Relaxed structures: Im-3m Mo(111) on R-3m B(10-11)

4 cells of Mo(111) on 3 of B(10-11), with [1-10] along [2-31-1]; the film is strained by −1.1% and −4.8% in the plane and +2.7% along its normal. The learned potential PET-MAD placed the film on the substrate, for up to three pairs of terminations. DFT then relaxed up to 6 Å on each side of the interface, with the rest of the substrate held and the rest of the film rigid, and the same atoms of each slab alone.

The interface (B144Mo52), relaxed in r2SCAN+rVV10:
196
Lattice="-7.344 -4.4025 0 7.344 -4.4025 0 0 0 40.32" pbc="T T F"
B -2.446 -6.132 6.8
B 2.45 -6.132 6.8
B -4.895 -3.325 6.752
B 0.001 -3.325 6.752
B 4.897 -3.325 6.752
B 0.002 -1.73 6.8
B -0.899 -6.924 7.189
B 0.896 -6.925 7.188
B -3.347 -2.522 7.189
B -1.552 -2.523 7.188
B 1.549 -2.522 7.189
B 3.344 -2.523 7.188
B -5.786 -3.996 8.047
B -4.008 -3.996 8.048
B -0.89 -3.996 8.047
B 0.888 -3.996 8.048
B 4.006 -3.996 8.047
B 5.784 -3.996 8.048
B -3.322 -5.492 8.113
B -1.572 -5.492 8.114
B 1.574 -5.492 8.113
B 3.324 -5.492 8.114
B -0.874 -1.09 8.113
B 0.876 -1.09 8.114
B -1.005 -6.967 8.98
B 1.007 -6.967 8.979
B -3.453 -2.564 8.98
B -1.441 -2.565 8.979
B 1.443 -2.564 8.98
B 3.455 -2.565 8.979
B -2.448 -6.112 9.55
B 2.448 -6.112 9.55
B -4.896 -3.492 9.464
B 0 -3.492 9.464
B 4.896 -3.492 9.464
B 0 -1.71 9.55
B 0.001 -6.441 10.586
B -2.447 -2.038 10.586
B 2.449 -2.038 10.586
B -4.896 -4.636 10.679
B 0 -4.636 10.679
B 4.896 -4.636 10.679
B -3.453 -5.583 11.162
B -1.443 -5.583 11.162
B 1.443 -5.583 11.162
B 3.453 -5.583 11.162
B -1.005 -1.181 11.162
B 1.005 -1.181 11.162
B -0.871 -7.053 12.009
B 0.871 -7.053 12.009
B -3.319 -2.65 12.009
B -1.577 -2.65 12.009
B 1.577 -2.65 12.009
B 3.319 -2.65 12.009
B -5.767 -4.156 12.089
B -4.025 -4.156 12.089
B -0.871 -4.156 12.089
B 0.871 -4.156 12.089
B 4.025 -4.156 12.089
B 5.767 -4.156 12.089
B -3.453 -5.625 12.936
B -1.443 -5.625 12.936
B 1.443 -5.625 12.936
B 3.453 -5.625 12.936
B -1.005 -1.223 12.936
B 1.005 -1.223 12.936
B 0 -6.568 13.438
B -2.448 -2.166 13.438
B 2.448 -2.166 13.438
B -4.896 -4.781 13.53
B 0 -4.781 13.53
B 4.896 -4.781 13.53
B -2.448 -5.066 14.584
B 2.448 -5.066 14.584
B 0 -0.664 14.584
B 0 -7.682 14.676
B -2.448 -3.279 14.676
B 2.448 -3.279 14.676
B -5.901 -4.222 15.178
B -3.891 -4.222 15.178
B -1.005 -4.222 15.178
B 1.005 -4.222 15.178
B 3.891 -4.222 15.178
B 5.901 -4.222 15.178
B -3.319 -5.691 16.025
B -1.577 -5.691 16.025
B 1.577 -5.691 16.025
B 3.319 -5.691 16.025
B -0.871 -1.289 16.025
B 0.871 -1.289 16.025
B -0.871 -7.197 16.105
B 0.871 -7.197 16.105
B -3.319 -2.795 16.105
B -1.577 -2.795 16.105
B 1.577 -2.795 16.105
B 3.319 -2.795 16.105
B -5.901 -4.264 16.952
B -3.891 -4.264 16.952
B -1.005 -4.264 16.952
B 1.005 -4.264 16.952
B 3.891 -4.264 16.952
B 5.901 -4.264 16.952
B -2.455 -5.205 17.45
B 0.009 -0.799 17.447
B 2.444 -5.208 17.451
B -2.447 -3.416 17.549
B 2.449 -3.425 17.537
B -0.001 -7.819 17.552
B -4.907 -3.709 18.625
B 0.044 -3.708 18.582
B 4.857 -3.706 18.604
B -2.484 -6.313 18.691
B 2.443 -6.304 18.709
B 0.042 -1.912 18.674
B -1.391 -2.864 19.134
B -1.045 -7.264 19.164
B 0.983 -7.263 19.212
B -3.447 -2.862 19.172
B 1.466 -2.86 19.196
B 3.426 -2.858 19.195
B -0.841 -4.332 20.035
B -3.336 -5.811 20.127
B -1.602 -5.806 20.113
B 3.343 -5.847 20.121
B -5.762 -4.309 20.098
B -4.02 -4.301 20.06
B 0.873 -4.324 20.08
B 4.017 -4.327 20.073
B 5.732 -4.338 20.059
B -0.861 -1.418 20.087
B 0.877 -1.418 20.131
B 1.58 -5.838 20.155
B -1.513 -2.889 20.826
B -0.933 -7.29 20.857
B 0.945 -7.29 20.996
B -3.365 -2.889 20.962
B 1.452 -2.884 20.972
B 3.405 -2.881 20.997
B 4.836 -3.751 21.525
B -4.869 -3.733 21.51
B 2.487 -6.464 21.551
B -2.519 -6.394 21.582
B 0.025 -3.797 21.555
B 0.017 -1.974 21.595
Mo -5.134 -5.652 22.536
Mo 2.187 -4.545 22.505
Mo -0.907 -7.35 22.98
Mo -1.573 -2.928 22.952
Mo -0.025 -5.011 23.643
Mo -4.018 -2.938 23.563
Mo 3.814 -2.937 23.619
Mo -0.031 -0.849 23.681
Mo -2.498 -5.132 24.558
Mo 4.839 -5.144 24.58
Mo 1.177 -7.343 24.736
Mo 1.154 -2.932 24.671
Mo -4.913 -5.156 25.468
Mo 2.424 -5.123 25.461
Mo -1.232 -7.34 25.585
Mo -1.303 -2.938 25.571
Mo -3.703 -2.938 26.45
Mo 3.634 -2.935 26.426
Mo -0.03 -5.132 26.48
Mo -0.029 -0.74 26.494
Mo 1.222 -7.339 27.403
Mo -2.486 -5.144 27.376
Mo 4.854 -5.136 27.378
Mo 1.202 -2.939 27.4
Mo -1.233 -7.34 28.32
Mo -4.905 -5.139 28.32
Mo 2.439 -5.139 28.32
Mo -1.233 -2.937 28.32
Mo -0.013 -5.14 29.291
Mo -3.685 -2.939 29.291
Mo 3.659 -2.939 29.291
Mo -0.013 -0.738 29.291
Mo 1.214 -7.341 30.201
Mo -2.458 -5.14 30.201
Mo 4.886 -5.14 30.201
Mo 1.214 -2.939 30.201
Mo -1.236 -7.343 31.135
Mo -4.908 -5.141 31.135
Mo 2.436 -5.141 31.135
Mo -1.236 -2.94 31.135
Mo -0.013 -5.141 32.132
Mo -3.685 -2.94 32.132
Mo 3.659 -2.94 32.132
Mo -0.013 -0.738 32.132
Mo 1.221 -7.345 32.937
Mo -2.451 -5.143 32.937
Mo 4.893 -5.143 32.937
Mo 1.221 -2.942 32.937
Mo -1.222 -7.345 33.678
Mo -4.894 -5.144 33.678
Mo 2.45 -5.144 33.678
Mo -1.222 -2.943 33.678

The strained slab of Im-3m Mo(111) alone (Mo52), relaxed in r2SCAN+rVV10:
52
Lattice="-7.344 -4.4025 0 7.344 -4.4025 0 0 0 24" pbc="T T F"
Mo -1.33 -7.351 6.638
Mo -5.002 -5.15 6.638
Mo 2.342 -5.15 6.638
Mo -1.33 -2.949 6.638
Mo -0.107 -5.15 7.393
Mo -3.779 -2.949 7.393
Mo 3.565 -2.949 7.393
Mo -0.107 -0.747 7.393
Mo 1.109 -7.351 8.171
Mo -2.563 -5.15 8.171
Mo 4.781 -5.15 8.171
Mo 1.109 -2.948 8.171
Mo -1.321 -7.351 9.178
Mo -4.993 -5.15 9.178
Mo 2.351 -5.15 9.178
Mo -1.321 -2.949 9.178
Mo -0.101 -5.15 10.088
Mo -3.773 -2.948 10.088
Mo 3.571 -2.949 10.088
Mo -0.101 -0.747 10.088
Mo 1.126 -7.351 11.061
Mo -2.546 -5.15 11.061
Mo 4.798 -5.15 11.061
Mo 1.126 -2.949 11.061
Mo -1.306 -7.351 11.993
Mo -4.978 -5.149 11.993
Mo 2.366 -5.149 11.993
Mo -1.306 -2.948 11.993
Mo -0.085 -5.151 12.964
Mo -3.757 -2.949 12.964
Mo 3.587 -2.949 12.964
Mo -0.085 -0.748 12.964
Mo 1.142 -7.352 13.874
Mo -2.53 -5.151 13.874
Mo 4.814 -5.151 13.874
Mo 1.142 -2.949 13.874
Mo -1.308 -7.354 14.808
Mo -4.98 -5.152 14.808
Mo 2.364 -5.152 14.808
Mo -1.308 -2.951 14.808
Mo -0.085 -5.152 15.805
Mo -3.757 -2.95 15.805
Mo 3.587 -2.95 15.805
Mo -0.085 -0.749 15.805
Mo 1.148 -7.355 16.61
Mo -2.524 -5.154 16.61
Mo 4.82 -5.154 16.61
Mo 1.148 -2.953 16.61
Mo -1.295 -7.356 17.351
Mo -4.967 -5.155 17.351
Mo 2.377 -5.155 17.351
Mo -1.295 -2.954 17.351
